Relaxed surfaces of Li2Br7W4O8I3 (P-1)

Miller indices refer to the conventional cell with roughly a = 38.1 Å, b = 3.9 Å, c = 7.5 Å, alpha = 90.0°, beta = 90.1°, gamma = 90.1°. A slab's termination, or an adsorbate's site, needn't be the most stable one. Unless it was free, the lattice is the bulk crystal's, which may come from another functional.

A (100) slab (14 Br, 6 I, 4 Li, 16 O and 8 W atoms), relaxed in r2SCAN+rVV10:
48
Lattice="3.8637 0 0 -0.0005 7.4901 0 0 0 50.0811" pbc="T T F"
Br 2.905 2.792 7.408
Br 2.888 6.546 7.369
O 2.92 0.875 9.848
O 2.889 4.619 9.844
W 2.665 6.433 9.816
O 0.903 6.488 9.826
O 1.037 2.745 9.866
W 3.149 2.689 9.852
Br 2.907 2.791 12.313
I 2.88 6.546 12.491
I 0.99 0.96 15.471
I 0.934 4.679 15.471
O 2.96 0.946 18.139
O 0.961 2.819 18.147
O 2.827 4.691 18.139
O 0.962 6.564 18.14
W 1.199 0.944 18.161
W 0.725 4.689 18.162
Br 0.97 0.945 20.608
Br 0.954 4.696 20.609
Br 2.895 2.832 23.584
Br 2.895 6.577 23.585
Li 0.965 0.96 23.91
Li 0.962 4.705 23.911
Li 2.897 2.832 26.17
Li 2.894 6.577 26.171
Br 0.964 0.96 26.496
Br 0.963 4.705 26.497
Br 2.905 2.841 29.473
Br 2.889 6.592 29.473
O 2.896 0.973 31.941
O 1.032 2.846 31.942
W 3.134 2.848 31.919
O 2.897 4.718 31.934
O 0.898 6.591 31.942
W 2.659 6.593 31.92
I 2.925 2.858 34.61
I 2.869 6.577 34.61
I 0.979 0.991 37.59
Br 0.952 4.746 37.769
O 0.97 2.918 40.238
W 0.71 4.848 40.229
O 2.822 4.792 40.215
O 0.939 6.662 40.233
O 2.956 1.049 40.255
W 1.194 1.104 40.265
Br 0.97 0.991 42.712
Br 0.954 4.745 42.673
